Relaxed point defects in ScFeB4 (Pbam)

Each is one defect in a periodic cell, named by the atoms that it adds and removes. Nearby atoms may have rearranged, and its site needn't be the most stable one. Unless it was free, the lattice is the bulk crystal's, which may come from another functional.

One interstitial C atom (B64CFe16Sc16, net moment 1 μB), relaxed in r2SCAN with the lattice free:
97
Lattice="-5.8106 0.0066 -6.438 -5.7978 -11.1261 0 -23.2168 -22.239 0" pbc="T T T"
Fe -15.304 -12.191 -6.369
B -32.065 -31.194 -4.836
B -29.663 -28.345 -4.836
B -28.312 -27.325 -4.836
B -28.739 -25.701 -4.836
B -26.004 -24.383 -4.836
B -27.765 -24.289 -4.836
B -25.474 -22.757 -4.836
B -22.492 -22.475 -4.836
B -24.049 -21.839 -4.836
B -26.778 -21.694 -4.836
B -24.483 -20.15 -4.836
B -20.427 -20.112 -4.836
B -23.348 -18.839 -4.836
B -21.547 -18.781 -4.836
B -18.067 -17.206 -4.836
B -21.093 -17.097 -4.836
B -19.554 -16.374 -4.836
B -16.775 -16.128 -4.836
B -19.221 -14.674 -4.836
B -17.509 -14.544 -4.836
C -15.315 -13.545 -4.836
B -13.907 -13.255 -4.836
B -16.652 -13.053 -4.836
B -13.766 -11.584 -4.836
B -10.799 -11.456 -4.836
B -12.349 -10.715 -4.836
B -15.164 -10.617 -4.836
B -12.828 -9.034 -4.836
B -11.737 -7.693 -4.836
B -9.937 -7.602 -4.836
B -9.497 -5.871 -4.836
B -7.882 -5.216 -4.836
B -7.231 -3.538 -4.836
Fe -15.304 -12.191 -3.304
Fe -31.16 -32.366 -3.223
Fe -28.231 -28.816 -3.222
Sc -26.858 -26.164 -3.211
Sc -24.088 -23.901 -3.192
Fe -19.526 -21.259 -3.234
Sc -22.473 -20.568 -3.23
Sc -19.56 -18.366 -3.229
Fe -16.631 -17.675 -3.232
Fe -18.212 -15.697 -3.227
Sc -15.219 -15.079 -3.229
Sc -12.254 -12.769 -3.211
Sc -10.85 -9.451 -3.22
Sc -7.953 -7.234 -3.225
Fe -6.529 -4.595 -3.219
Fe -3.675 -0.996 -3.205
B -19.662 -22.78 -1.657
B -27.341 -29.876 -1.614
B -26.899 -28.165 -1.608
B -25.314 -27.478 -1.611
B -24.877 -25.759 -1.609
B -23.077 -25.667 -1.629
B -21.977 -24.323 -1.644
B -22.419 -22.593 -1.649
B -24.01 -21.907 -1.619
B -20.971 -21.717 -1.638
B -18.638 -20.194 -1.619
B -20.439 -20.098 -1.622
B -17.535 -18.844 -1.623
B -15.733 -18.756 -1.621
B -18.062 -17.229 -1.62
B -15.29 -17.045 -1.627
B -13.706 -16.359 -1.624
B -16.747 -16.166 -1.632
B -13.269 -14.639 -1.626
B -11.469 -14.548 -1.606
B -14.381 -13.288 -1.644
B -10.369 -13.203 -1.591
B -8.054 -11.661 -1.578
B -10.811 -11.474 -1.586
B -12.401 -10.787 -1.616
B -9.362 -10.597 -1.597
B -7.03 -9.074 -1.615
B -8.831 -8.978 -1.613
B -5.926 -7.725 -1.612
B -6.454 -6.109 -1.614
B -5.138 -5.046 -1.603
B -2.773 -2.168 -1.591
Sc -25.359 -29.48 -0.01
Fe -23.935 -26.841 -0.015
Sc -23.862 -23.889 -0.023
Fe -21.081 -23.241 -0.03
Fe -19.551 -21.247 -0.012
Sc -16.662 -20.574 -0.004
Sc -13.75 -18.373 -0.006
Fe -16.623 -17.696 -0.013
Fe -12.402 -15.704 -0.008
Sc -15.25 -15.045 -0.023
Sc -12.479 -12.782 -0.043
Fe -7.918 -10.139 -0.001
Sc -5.039 -9.457 -0.014
Fe -5.022 -6.556 -0.003
Sc -3.611 -3.96 -0.006
